Relaxed structures from a DFT study of these cases:
- bis(ethylcyclopentadienyl)ruthenium adsorbed on a full inhibitor layer of hexanethiol (bound by HexSH → C6H13S* + ½ H2; 6.1 per nm²) on bare Cu(111)
- the reaction Ru(EtCp)2 → C14H17Ru* + H* (by C-H scission; Ru(EtCp)2 = bis(ethylcyclopentadienyl)ruthenium) at a full inhibitor layer of hexanethiol (bound by HexSH → C6H13S* + ½ H2; 6.1 per nm²) on bare Cu(111)
- the reaction [C6H13S]* + Ru(EtCp)2 → EtCp* + [C6H13S]Ru(EtCp) (Ru(EtCp)2 = bis(ethylcyclopentadienyl)ruthenium) at a full inhibitor layer of hexanethiol (bound by HexSH → C6H13S* + ½ H2; 6.1 per nm²) on bare Cu(111)
- the reaction Ru(EtCp)2 → Ru(EtCp)* + EtCp* (Ru(EtCp)2 = bis(ethylcyclopentadienyl)ruthenium) at a full inhibitor layer of hexanethiol (bound by HexSH → C6H13S* + ½ H2; 6.1 per nm²) on bare Cu(111)
- bis(ethylcyclopentadienyl)ruthenium adsorbed on a full inhibitor layer of hexanethiol (bound by HexSH → C6H13S* + ½ H2; 6.1 per nm²), less one molecule per cell, on bare Cu(111)
- the reaction Ru(EtCp)2 → C14H17Ru* + H* (by C-H scission; Ru(EtCp)2 = bis(ethylcyclopentadienyl)ruthenium) at a full inhibitor layer of hexanethiol (bound by HexSH → C6H13S* + ½ H2; 6.1 per nm²), less one molecule per cell, on bare Cu(111)
- the reaction [C6H13S]* + Ru(EtCp)2 → EtCp* + [C6H13S]Ru(EtCp) (Ru(EtCp)2 = bis(ethylcyclopentadienyl)ruthenium) at a full inhibitor layer of hexanethiol (bound by HexSH → C6H13S* + ½ H2; 6.1 per nm²), less one molecule per cell, on bare Cu(111)
- the reaction Ru(EtCp)2 → Ru(EtCp)* + EtCp* (Ru(EtCp)2 = bis(ethylcyclopentadienyl)ruthenium) at a full inhibitor layer of hexanethiol (bound by HexSH → C6H13S* + ½ H2; 6.1 per nm²), less one molecule per cell, on bare Cu(111)

They can include metastable forms and reference structures, such as a clean host or a free molecule. Learned potentials proposed many of the starting structures, and made any amorphous part.

A slab (C62Cu108H122RuS8), relaxed in r2SCAN+rVV10 with the first 54 atoms held:
301
Lattice="13.0813 0 0 -6.5407 11.3288 0 0 0 35" pbc="T T F"
Cu 2.907 0 6
Cu 7.267 0 6
Cu 11.628 0 6
Cu 0.727 1.259 6
Cu 5.087 1.259 6
Cu 9.448 1.259 6
Cu -1.454 2.518 6
Cu 2.907 2.518 6
Cu 7.267 2.518 6
Cu 0.727 3.776 6
Cu 5.087 3.776 6
Cu 9.448 3.776 6
Cu -1.454 5.035 6
Cu 2.907 5.035 6
Cu 7.267 5.035 6
Cu -3.634 6.294 6
Cu 0.727 6.294 6
Cu 5.087 6.294 6
Cu -1.454 7.553 6
Cu 2.907 7.553 6
Cu 7.267 7.553 6
Cu -3.634 8.811 6
Cu 0.727 8.811 6
Cu 5.087 8.811 6
Cu -5.814 10.07 6
Cu -1.453 10.07 6
Cu 2.907 10.07 6
Cu 1.454 0 8.055
Cu 5.814 0 8.055
Cu 10.174 0 8.055
Cu -0.727 1.259 8.055
Cu 3.634 1.259 8.055
Cu 7.994 1.259 8.055
Cu 1.454 2.518 8.055
Cu 5.814 2.518 8.055
Cu 10.174 2.518 8.055
Cu -0.727 3.776 8.055
Cu 3.634 3.776 8.055
Cu 7.994 3.776 8.055
Cu -2.907 5.035 8.055
Cu 1.454 5.035 8.055
Cu 5.814 5.035 8.055
Cu -0.727 6.294 8.055
Cu 3.634 6.294 8.055
Cu 7.994 6.294 8.055
Cu -2.907 7.553 8.055
Cu 1.454 7.553 8.055
Cu 5.814 7.553 8.055
Cu -5.087 8.811 8.055
Cu -0.727 8.811 8.055
Cu 3.634 8.811 8.055
Cu -2.907 10.07 8.055
Cu 1.454 10.07 8.055
Cu 5.814 10.07 8.055
Cu 6.524 1.227 10.106
Cu 10.877 1.242 10.116
Cu 2.167 1.254 10.097
Cu -0.006 2.517 10.094
Cu 4.368 2.519 10.108
Cu 8.739 2.504 10.106
Cu 2.174 3.755 10.137
Cu 6.533 3.769 10.104
Cu 10.901 3.765 10.133
Cu -0.017 5.03 10.103
Cu 4.34 5.009 10.097
Cu 8.696 5.019 10.107
Cu -2.187 6.292 10.092
Cu 2.171 6.278 10.072
Cu 6.556 6.287 10.096
Cu -0.005 7.538 10.141
Cu 4.366 7.522 10.073
Cu 8.722 7.54 10.135
Cu -2.195 8.808 10.097
Cu 2.152 8.802 10.094
Cu 6.538 8.801 10.073
Cu -4.367 10.07 10.101
Cu 0.006 10.07 10.117
Cu 4.364 10.078 10.093
Cu -2.187 11.311 10.135
Cu 2.174 11.319 10.101
Cu 6.537 11.318 10.139
Cu 0.761 1.285 12.139
Cu 7.257 2.52 12.063
Cu 11.593 2.502 12.143
Cu 0.664 3.747 12.146
Cu -1.418 5.066 12.143
Cu 2.945 5.076 12.142
Cu 5.074 6.303 12.086
Cu 9.419 6.287 12.143
Cu -1.512 7.525 12.135
Cu 7.2 7.537 12.146
Cu 2.93 7.562 12.083
Cu -3.601 8.841 12.15
Cu 5.052 8.79 12.084
Cu 2.925 10.025 12.101
Cu -3.698 11.301 12.139
Cu 7.274 -0.001 12.208
Cu 9.429 1.247 12.209
Cu 5.148 1.292 12.158
Cu 2.917 2.526 12.151
Cu 9.373 3.734 12.156
Cu 5.066 3.791 12.197
Cu 7.251 5.056 12.2
Cu 0.753 6.304 12.155
Cu 0.813 8.82 12.189
Cu 7.227 10.048 12.152
Cu -1.438 10.08 12.151
Cu 5.021 11.255 12.189
S -0.695 1.213 13.894
S 3.677 1.169 13.891
S 1.491 4.941 13.907
S 10.196 4.965 13.893
S -0.706 8.734 13.89
S 8.02 8.746 13.92
S 8.441 0.469 14.112
S 5.947 4.786 14.075
H 4.076 6.233 14.611
H 5.607 7.131 14.601
H 8.105 2.784 14.738
H 6.584 1.883 14.755
C 5.123 6.206 14.93
C 7.638 1.843 15.046
H 10.678 2.228 15.24
H -0.909 3.186 15.249
H -3.111 6.958 15.223
H -5.251 10.756 15.234
C 11.765 2.177 15.348
H 2.089 2.35 15.26
H 3.691 3.115 15.293
C 9.585 5.942 15.34
H -0.165 6.035 15.269
H 8.495 5.972 15.253
H 1.367 6.916 15.285
H 6.328 9.826 15.259
H -2.26 9.891 15.307
H -0.679 10.698 15.265
C 3.161 2.161 15.364
C 0.918 5.924 15.368
C -1.181 9.733 15.374
C 7.414 9.752 15.354
C 5.217 6.065 16.436
C 7.768 1.653 16.547
H 2.979 0.445 16.644
H 0.193 1.377 16.643
C 3.495 1.413 16.64
C 12.185 1.51 16.644
C 1.316 5.211 16.646
C -3.045 5.3 16.637
H -1.207 8.003 16.641
C -0.781 9.014 16.649
H 11.751 0.505 16.691
H 4.567 1.184 16.658
H 0.876 4.207 16.652
H 9.689 4.261 16.671
H 2.403 5.064 16.656
H -1.95 5.254 16.662
H 6.27 6.014 16.739
H 7.46 8.072 16.688
H 0.308 8.892 16.669
H -4.148 9.019 16.676
C -5.242 9.1 16.655
H 7.322 0.695 16.842
H 8.828 1.596 16.825
H 4.765 5.116 16.751
H 3.477 7.273 16.819
H 4.977 8.174 16.801
H 7.528 3.75 16.947
H 6.037 2.853 16.968
C 4.527 7.23 17.135
C 7.088 2.802 17.281
H -0.91 3.33 17.804
H 8.429 6.108 17.823
H -3.204 7.092 17.825
H -2.328 9.918 17.846
H -5.357 10.895 17.848
C 3.117 2.202 17.889
C -1.305 2.309 17.88
H 2.041 2.415 17.876
H 10.685 2.412 17.911
H 3.614 3.18 17.865
C 0.892 5.966 17.9
H -0.195 6.113 17.892
C 9.525 6.053 17.86
H 1.328 6.972 17.887
C -1.246 9.746 17.905
H 6.264 9.93 17.871
C 7.359 9.861 17.886
H -0.787 10.741 17.947
C 4.604 7.13 18.649
C 7.155 2.723 18.798
H 4.176 6.173 18.972
H 5.656 7.098 18.959
H 0.27 1.544 19.132
H 8.202 2.692 19.131
H 5.406 3.927 19.076
H 6.898 4.833 19.075
H -1.359 7.977 19.125
H 2.85 8.301 19.072
H 4.339 9.221 19.08
H 2.982 0.499 19.196
H 4.555 1.264 19.185
C 3.479 1.478 19.179
C -0.818 1.677 19.178
H 6.71 1.783 19.15
H 0.861 4.246 19.189
H 9.605 4.377 19.206
H 2.383 5.1 19.19
C 1.297 5.253 19.183
C -3.125 5.415 19.173
H -2.029 5.359 19.206
H 7.459 8.174 19.219
C -0.929 8.985 19.188
H -4.174 9.148 19.192
C -5.27 9.212 19.187
H 11.849 0.664 19.269
H 0.156 8.84 19.269
C 6.441 3.906 19.439
C 3.902 8.262 19.384
H -0.767 3.5 20.313
H -3.319 7.209 20.338
H -2.522 9.871 20.319
C 3.111 2.255 20.435
C -1.174 2.489 20.418
H 2.044 2.501 20.405
H 3.635 3.218 20.429
C 0.883 5.999 20.444
H -0.204 6.141 20.437
H 8.356 6.175 20.391
C 9.452 6.16 20.401
H 1.311 7.007 20.421
C -1.451 9.677 20.441
C -5.74 9.947 20.436
H 6.248 10.019 20.423
H -5.376 10.98 20.404
H 10.821 2.616 20.462
H -0.983 10.663 20.532
H 9.962 0.484 20.741
C 3.993 8.103 20.893
C 6.452 3.887 20.957
H 1.367 10.122 21.082
H 3.532 7.165 21.214
H 5.039 8.074 21.211
H 5.994 2.971 21.34
H 7.474 3.917 21.342
H 5.907 4.739 21.375
H 3.503 8.92 21.427
C 9.165 0.6 21.459
H -1.679 7.883 21.638
C 1.533 11.031 21.64
C 3.431 1.506 21.721
H 0.419 1.749 21.695
C -0.668 1.864 21.712
C 1.3 5.297 21.729
C -3.142 5.553 21.709
C -1.226 8.873 21.715
C -5.287 9.283 21.729
H 2.885 0.56 21.774
H 4.497 1.269 21.783
H 0.84 4.309 21.809
H 9.592 4.523 21.807
H 2.383 5.153 21.765
H -2.049 5.532 21.755
H 7.399 8.267 21.812
H -4.197 9.209 21.776
H 11.977 0.875 21.875
H -0.163 8.728 21.921
C 9.006 1.672 22.391
H 9.675 2.51 22.514
H 3.168 2.095 22.603
H -0.922 2.479 22.58
H 1.009 5.872 22.611
H -3.504 6.113 22.574
H -1.668 9.367 22.584
H -5.618 9.845 22.606
C 7.24 0.223 22.677
H -0.203 11.094 23.049
C 7.808 1.451 23.146
H 5.045 9.451 23.168
Ru 2.679 11.149 23.5
H 6.741 3.21 23.658
C 4.379 9.839 23.922
H 2.78 8.275 24.047
C 7.224 2.371 24.173
C 3.181 9.217 24.388
H 11.895 0.436 24.494
H 5.33 1.373 24.535
C 4.544 11.066 24.631
H 8.035 2.809 24.763
C 6.211 1.699 25.092
H 10.304 2.599 25.163
C 2.61 10.067 25.386
C 3.451 11.217 25.545
H 6.646 0.82 25.571
H 5.875 2.386 25.869
H 1.701 9.875 25.936
H 11.639 2.115 26.207
C 10.559 2.271 26.173
C 9.805 0.997 26.533
H 8.736 1.209 26.632
H 10.32 3.077 26.868
H 10.135 0.65 27.52

A slab (C62Cu108H122RuS8), relaxed in r2SCAN+rVV10 with the first 54 atoms held:
301
Lattice="13.0813 0 0 -6.5407 11.3288 0 0 0 35" pbc="T T F"
Cu 2.907 0 6
Cu 7.267 0 6
Cu 11.628 0 6
Cu 0.727 1.259 6
Cu 5.087 1.259 6
Cu 9.448 1.259 6
Cu -1.454 2.518 6
Cu 2.907 2.518 6
Cu 7.267 2.518 6
Cu 0.727 3.776 6
Cu 5.087 3.776 6
Cu 9.448 3.776 6
Cu -1.454 5.035 6
Cu 2.907 5.035 6
Cu 7.267 5.035 6
Cu -3.634 6.294 6
Cu 0.727 6.294 6
Cu 5.087 6.294 6
Cu -1.454 7.553 6
Cu 2.907 7.553 6
Cu 7.267 7.553 6
Cu -3.634 8.811 6
Cu 0.727 8.811 6
Cu 5.087 8.811 6
Cu -5.814 10.07 6
Cu -1.453 10.07 6
Cu 2.907 10.07 6
Cu 1.454 0 8.055
Cu 5.814 0 8.055
Cu 10.174 0 8.055
Cu -0.727 1.259 8.055
Cu 3.634 1.259 8.055
Cu 7.994 1.259 8.055
Cu 1.454 2.518 8.055
Cu 5.814 2.518 8.055
Cu 10.174 2.518 8.055
Cu -0.727 3.776 8.055
Cu 3.634 3.776 8.055
Cu 7.994 3.776 8.055
Cu -2.907 5.035 8.055
Cu 1.454 5.035 8.055
Cu 5.814 5.035 8.055
Cu -0.727 6.294 8.055
Cu 3.634 6.294 8.055
Cu 7.994 6.294 8.055
Cu -2.907 7.553 8.055
Cu 1.454 7.553 8.055
Cu 5.814 7.553 8.055
Cu -5.087 8.811 8.055
Cu -0.727 8.811 8.055
Cu 3.634 8.811 8.055
Cu -2.907 10.07 8.055
Cu 1.454 10.07 8.055
Cu 5.814 10.07 8.055
Cu 6.523 1.226 10.107
Cu 10.878 1.242 10.115
Cu 2.167 1.254 10.096
Cu -0.006 2.517 10.095
Cu 4.368 2.518 10.108
Cu 8.739 2.504 10.106
Cu 2.175 3.755 10.137
Cu 6.533 3.769 10.103
Cu 10.901 3.764 10.133
Cu -0.017 5.03 10.103
Cu 4.34 5.009 10.098
Cu 8.696 5.019 10.107
Cu -2.187 6.291 10.092
Cu 2.171 6.278 10.072
Cu 6.557 6.287 10.097
Cu -0.006 7.538 10.141
Cu 4.366 7.522 10.073
Cu 8.722 7.54 10.136
Cu -2.195 8.807 10.096
Cu 2.153 8.802 10.094
Cu 6.538 8.801 10.074
Cu -4.367 10.07 10.101
Cu 0.006 10.07 10.116
Cu 4.364 10.077 10.093
Cu -2.187 11.311 10.135
Cu 2.174 11.318 10.1
Cu 6.538 11.317 10.139
Cu 0.764 1.286 12.138
Cu 7.257 2.518 12.062
Cu 11.594 2.501 12.143
Cu 0.664 3.749 12.148
Cu -1.418 5.065 12.142
Cu 2.944 5.076 12.144
Cu 5.074 6.303 12.087
Cu 9.418 6.286 12.144
Cu -1.513 7.523 12.135
Cu 7.199 7.536 12.149
Cu 2.931 7.561 12.084
Cu -3.601 8.842 12.149
Cu 5.052 8.789 12.085
Cu 2.925 10.024 12.102
Cu -1.438 10.08 12.149
Cu -3.697 11.301 12.14
Cu 9.43 1.246 12.206
Cu 5.148 1.29 12.16
Cu 2.917 2.527 12.152
Cu 9.374 3.732 12.157
Cu 5.066 3.79 12.196
Cu 7.251 5.054 12.199
Cu 0.753 6.303 12.156
Cu 0.813 8.818 12.189
Cu 7.228 10.047 12.153
Cu 0.733 11.327 12.205
Cu 5.022 11.253 12.188
S -0.691 1.21 13.891
S 3.675 1.175 13.894
S 1.491 4.943 13.911
S 10.195 4.964 13.892
S -0.709 8.734 13.89
S 8.02 8.742 13.921
S 8.449 0.455 14.107
S 5.956 4.77 14.075
H 4.088 6.217 14.623
H 5.622 7.111 14.619
H 6.595 1.867 14.762
H 8.117 2.766 14.751
C 5.135 6.185 14.94
C 7.649 1.823 15.051
H -0.927 3.184 15.241
H -3.14 6.949 15.23
H -5.279 10.746 15.241
H 10.679 2.197 15.25
C 11.767 2.168 15.348
H 2.107 2.389 15.259
H 3.725 3.119 15.297
H 8.481 5.94 15.256
C 9.572 5.927 15.343
H -0.16 6.058 15.266
H 1.385 6.919 15.289
H 6.313 9.792 15.265
H -2.264 9.906 15.295
H -0.675 10.696 15.266
C 3.174 2.176 15.367
C 0.921 5.933 15.37
C -1.187 9.736 15.369
C 7.401 9.736 15.358
C 5.232 6.026 16.444
C 7.781 1.618 16.549
H 2.945 0.468 16.647
H 0.224 1.416 16.637
C 3.487 1.421 16.644
C -0.869 1.513 16.64
C -3.047 5.287 16.637
H -1.251 8.01 16.639
C -0.805 9.012 16.646
H 11.813 0.493 16.686
H 4.552 1.164 16.664
H 0.845 4.22 16.657
H 9.708 4.241 16.665
H 2.386 5.05 16.665
H 4.777 5.075 16.749
C 1.303 5.216 16.651
H -1.951 5.264 16.662
H 6.286 5.968 16.744
H 7.475 8.054 16.69
H 0.282 8.867 16.669
H -4.148 9.023 16.676
C -5.243 9.087 16.657
H 7.334 0.659 16.836
H 8.841 1.555 16.825
H 4.999 8.131 16.84
H 3.497 7.233 16.855
H 6.055 2.818 16.988
H 7.549 3.711 16.974
C 4.549 7.184 17.163
C 7.106 2.761 17.297
H -0.942 3.328 17.806
H 8.411 6.053 17.828
H -3.246 7.07 17.833
H -2.331 9.96 17.837
C 3.129 2.221 17.892
C -1.302 2.294 17.879
H 10.685 2.361 17.91
H 2.059 2.465 17.877
H 3.655 3.184 17.871
C 0.887 5.981 17.903
C 9.508 6.023 17.864
H -0.197 6.149 17.889
H 1.343 6.978 17.89
C -1.255 9.755 17.901
C 7.351 9.84 17.892
H 6.255 9.89 17.881
H -0.767 10.736 17.948
H -5.383 10.879 17.852
C 4.637 7.06 18.675
C 7.177 2.663 18.814
H 4.206 6.1 18.986
H 5.692 7.017 18.975
H 0.298 1.583 19.131
H 8.224 2.625 19.143
H 5.433 3.869 19.111
H 6.926 4.771 19.113
H -1.441 7.994 19.122
H 2.896 8.236 19.131
H 4.391 9.145 19.144
H 2.938 0.521 19.196
H 4.535 1.236 19.19
C 3.467 1.484 19.182
C -0.796 1.673 19.175
H 6.728 1.721 19.155
H 0.812 4.265 19.195
H 9.633 4.341 19.2
H 2.354 5.084 19.199
C 1.272 5.261 19.188
H -2.028 5.362 19.205
C 9.956 5.388 19.173
H 7.483 8.155 19.226
C -0.968 8.983 19.183
C -5.261 9.198 19.19
H -4.165 9.151 19.189
H 11.909 0.645 19.259
H 0.11 8.791 19.262
C 3.949 8.184 19.434
C 6.468 3.841 19.47
H -0.819 3.492 20.318
H -3.37 7.169 20.346
H -2.513 9.953 20.313
C 3.122 2.268 20.441
C -1.187 2.464 20.416
H 2.063 2.546 20.413
H 3.675 3.214 20.44
C 0.87 6.018 20.448
H 8.338 6.092 20.402
C 9.434 6.112 20.407
H -0.212 6.196 20.431
H 1.332 7.011 20.431
C -1.455 9.698 20.438
C 7.349 9.927 20.442
H 6.253 9.974 20.444
H -5.393 10.968 20.401
H 10.804 2.549 20.456
H -0.93 10.654 20.537
H 9.974 0.399 20.737
C 4.05 7.998 20.94
C 6.485 3.805 20.988
H 1.433 9.981 21.14
H 3.582 7.058 21.247
H 5.098 7.953 21.25
H 6.029 2.885 21.361
H 7.508 3.834 21.37
H 5.94 4.652 21.416
C 9.186 0.501 21.468
H 3.571 8.81 21.49
H -1.792 7.914 21.624
C 3.419 1.504 21.724
H 0.427 1.778 21.696
C -0.663 1.852 21.709
C 1.253 5.3 21.734
C -3.133 5.515 21.709
C -1.281 8.874 21.707
C -5.245 9.28 21.731
C 1.584 10.903 21.682
H 2.838 0.578 21.777
H 4.476 1.226 21.782
H 0.755 4.33 21.811
H 9.644 4.47 21.8
H 2.33 5.115 21.777
H -2.04 5.538 21.752
H 7.457 8.258 21.829
H -4.154 9.223 21.756
H 12.018 0.847 21.864
H -0.228 8.663 21.912
C 9.014 1.581 22.39
H 9.662 2.438 22.491
H 3.18 2.099 22.609
H -0.945 2.45 22.58
H 0.978 5.885 22.615
H 9.567 6.053 22.579
H -1.693 9.388 22.578
H -5.567 9.843 22.611
C 7.297 0.086 22.728
H 5.18 9.474 23.143
H -0.124 10.935 23.126
C 7.838 1.336 23.171
Ru 2.762 11.078 23.515
H 6.755 3.084 23.685
C 4.514 9.835 23.91
H 2.976 8.211 24.058
C 7.248 2.25 24.199
C 3.347 9.168 24.394
H 11.961 0.47 24.467
H 5.366 1.234 24.568
C 4.642 11.067 24.619
H 8.056 2.697 24.786
C 6.246 1.569 25.122
H 10.334 2.567 25.168
C 2.76 9.995 25.401
C 3.559 11.176 25.549
H 6.69 0.694 25.601
H 5.905 2.252 25.901
H 1.862 9.772 25.96
H 11.681 2.121 26.214
C 10.598 2.246 26.178
C 9.881 0.95 26.538
H 8.806 1.131 26.638
H 10.335 3.044 26.873
H 10.221 0.611 27.524

A slab (C48Cu108H104S8), relaxed in r2SCAN+rVV10 with the first 54 atoms held:
268
Lattice="13.0813 0 0 -6.5407 11.3288 0 0 0 30" pbc="T T F"
Cu 2.907 0 6
Cu 7.267 0 6
Cu 11.628 0 6
Cu 0.727 1.259 6
Cu 5.087 1.259 6
Cu 9.448 1.259 6
Cu -1.454 2.518 6
Cu 2.907 2.518 6
Cu 7.267 2.518 6
Cu 0.727 3.776 6
Cu 5.087 3.776 6
Cu 9.448 3.776 6
Cu -1.454 5.035 6
Cu 2.907 5.035 6
Cu 7.267 5.035 6
Cu -3.634 6.294 6
Cu 0.727 6.294 6
Cu 5.087 6.294 6
Cu -1.454 7.553 6
Cu 2.907 7.553 6
Cu 7.267 7.553 6
Cu -3.634 8.811 6
Cu 0.727 8.811 6
Cu 5.087 8.811 6
Cu -5.814 10.07 6
Cu -1.453 10.07 6
Cu 2.907 10.07 6
Cu 1.454 0 8.056
Cu 5.814 0 8.056
Cu 10.174 0 8.056
Cu -0.727 1.259 8.056
Cu 3.634 1.259 8.056
Cu 7.994 1.259 8.056
Cu 1.454 2.518 8.056
Cu 5.814 2.518 8.056
Cu 10.174 2.518 8.056
Cu -0.727 3.776 8.056
Cu 3.634 3.776 8.056
Cu 7.994 3.776 8.056
Cu -2.907 5.035 8.056
Cu 1.454 5.035 8.056
Cu 5.814 5.035 8.056
Cu -0.727 6.294 8.056
Cu 3.634 6.294 8.056
Cu 7.994 6.294 8.056
Cu -2.907 7.553 8.056
Cu 1.454 7.553 8.056
Cu 5.814 7.553 8.056
Cu -5.087 8.811 8.056
Cu -0.727 8.811 8.056
Cu 3.634 8.811 8.056
Cu -2.907 10.07 8.056
Cu 1.454 10.07 8.056
Cu 5.814 10.07 8.056
Cu 2.175 1.248 10.09
Cu 6.517 1.239 10.084
Cu 10.889 1.251 10.122
Cu 0.001 2.524 10.114
Cu 4.36 2.522 10.107
Cu 8.725 2.504 10.096
Cu 6.541 3.742 10.115
Cu 2.177 3.757 10.12
Cu 10.905 3.764 10.13
Cu -0.014 5.031 10.114
Cu 4.363 5.02 10.098
Cu 8.71 5.017 10.077
Cu -2.185 6.288 10.1
Cu 2.17 6.283 10.08
Cu 6.533 6.281 10.125
Cu -0.012 7.542 10.133
Cu 4.362 7.525 10.096
Cu 8.708 7.529 10.14
Cu -2.209 8.797 10.09
Cu 2.15 8.806 10.088
Cu 6.532 8.793 10.086
Cu -4.373 10.069 10.107
Cu -0.009 10.064 10.097
Cu 4.367 10.085 10.1
Cu -2.194 11.3 10.133
Cu 2.168 11.326 10.108
Cu 6.534 11.308 10.127
Cu 0.75 1.244 12.096
Cu 5.095 1.26 12.118
Cu 7.26 2.463 12.138
Cu 9.38 3.726 12.125
Cu 2.937 5.048 12.091
Cu 7.292 4.992 12.107
Cu -1.532 7.536 12.14
Cu 2.896 7.586 12.095
Cu -3.63 8.82 12.143
Cu 5.031 8.819 12.1
Cu 2.915 10.066 12.099
Cu 0.662 11.301 12.143
Cu 9.462 1.259 12.175
Cu 2.899 2.525 12.15
Cu 11.61 2.545 12.163
Cu 0.71 3.757 12.185
Cu 5.083 3.758 12.185
Cu -1.421 5.07 12.155
Cu 0.727 6.348 12.154
Cu 9.416 6.271 12.152
Cu 5.006 6.356 12.188
Cu 7.178 7.509 12.178
Cu 0.798 8.854 12.173
Cu -1.466 10.042 12.151
Cu 7.221 10.038 12.16
Cu -3.69 11.285 12.174
Cu 5.051 11.283 12.219
S 3.524 1.23 13.93
S 12.206 1.303 13.949
S 10.158 4.898 13.901
S 1.331 5.082 13.923
S 5.738 5.112 13.906
S -0.657 8.65 13.915
S 7.984 8.735 13.929
S 8.007 1.014 13.971
H 6.125 2.111 15.009
H 7.579 3.126 15.082
H -0.94 10.709 15.143
H 1.523 1.741 15.186
C 7.197 2.112 15.227
H -0.511 6.01 15.167
H 8.53 6.145 15.179
H 10.444 2.273 15.273
H 2.739 3.012 15.34
H 3.765 5.172 15.273
H 6.175 9.621 15.261
H -2.361 9.656 15.276
C -1.269 9.683 15.321
H -5.496 10.691 15.28
H 10.499 0.509 15.449
C 11.105 1.417 15.437
C 2.584 1.932 15.364
H -0.322 4.266 15.446
C 0.209 5.219 15.386
C 9.573 5.877 15.36
H -2.916 6.798 15.367
C 7.262 9.651 15.373
C 4.805 4.908 15.483
H 4.856 3.845 15.737
H 5.344 6.816 16.307
H 1.475 6.502 16.548
C 7.499 1.582 16.617
H 9.096 4.194 16.602
C 9.752 5.073 16.634
C 1.014 5.51 16.637
C 5.401 5.758 16.588
C -0.727 9.122 16.624
H 0.367 9.201 16.621
H 2.829 0.249 16.68
H 7.149 0.545 16.692
C 3.088 1.314 16.653
H 4.183 1.353 16.667
C 11.931 1.564 16.7
H -0.569 2.491 16.653
H -2.306 4.686 16.683
H 1.834 4.789 16.715
H 6.466 5.517 16.692
H 7.409 7.969 16.692
H -0.958 8.051 16.676
H -4.251 8.992 16.676
C 7.733 9.014 16.667
H -0.422 0.748 16.753
H 8.583 1.544 16.757
H 5.785 2.428 17.627
H 7.201 3.46 17.645
C 6.877 2.414 17.735
H 3.644 5.847 17.828
H -0.669 6.136 17.841
H -2.391 9.721 17.85
H -1.096 10.895 17.802
H 1.449 2.011 17.877
C 2.545 2.021 17.89
H 10.352 2.385 17.917
H 2.839 3.078 17.854
C 0.17 5.432 17.904
C 4.686 5.522 17.915
C 9.459 5.893 17.885
H 8.428 6.264 17.851
H -2.985 6.789 17.891
H 6.133 9.724 17.935
C 7.232 9.736 17.915
C -1.298 9.819 17.853
H -5.559 10.793 17.868
H 10.482 0.635 17.996
C 11.073 1.56 17.962
H -0.279 4.433 17.969
H 4.657 4.444 18.119
H 5.373 7.302 18.921
C 7.247 1.886 19.116
C 5.337 6.219 19.1
H 1.389 6.715 19.13
H 2.728 0.359 19.247
H 6.916 0.843 19.204
C 3.048 1.407 19.188
H 4.145 1.378 19.174
C 11.893 1.68 19.241
H 8.34 1.858 19.21
H -0.619 2.618 19.22
H 9.012 4.235 19.183
H -2.385 4.717 19.198
H 1.827 5.017 19.204
C 9.673 5.112 19.175
C 0.971 5.7 19.17
H 6.381 5.887 19.184
H 7.512 8.066 19.244
H -0.942 8.175 19.193
C 7.779 9.126 19.201
H -4.206 9.154 19.171
C -0.748 9.256 19.157
H 0.345 9.366 19.172
H -0.443 0.876 19.27
H 5.575 2.741 20.166
H 7.013 3.737 20.188
C 6.666 2.699 20.265
H 3.591 6.334 20.342
H -2.436 9.83 20.348
H 1.481 2.206 20.422
C 2.576 2.16 20.426
H 2.92 3.199 20.36
C 0.152 5.536 20.443
C 4.61 5.943 20.41
C 9.421 5.947 20.424
H -0.705 6.218 20.412
H 8.391 6.319 20.401
H -3.023 6.841 20.393
C -1.345 9.914 20.394
H -5.561 10.89 20.402
H -1.134 10.988 20.369
H 10.47 0.702 20.52
C 11.049 1.634 20.508
H 10.314 2.447 20.477
H -0.27 4.525 20.463
H 4.511 4.858 20.537
H 6.196 9.753 20.514
C 7.291 9.82 20.466
H 5.404 7.616 21.537
C 7.038 2.131 21.629
C 5.307 6.531 21.627
H 6.655 1.114 21.749
C 3.061 1.539 21.729
H 8.124 2.083 21.747
C 9.657 5.185 21.72
C 0.956 5.777 21.713
H 6.313 6.117 21.74
H 1.375 6.787 21.725
C -5.178 9.247 21.738
C -0.839 9.318 21.699
H -4.09 9.354 21.732
H 2.71 0.509 21.828
H 4.153 1.517 21.772
C 11.875 1.742 21.783
H -0.643 2.679 21.81
H 8.993 4.32 21.791
H -2.397 4.815 21.779
H 1.789 5.073 21.787
H 7.682 8.183 21.838
H -1.087 8.255 21.768
H 0.248 9.407 21.775
H -0.484 0.925 21.855
H 6.638 2.737 22.444
H 4.756 6.321 22.546
H 2.704 2.098 22.597
H 0.34 5.663 22.607
H 9.478 5.815 22.593
H -5.556 9.753 22.629
H -1.276 9.819 22.565
H 11.244 1.711 22.674
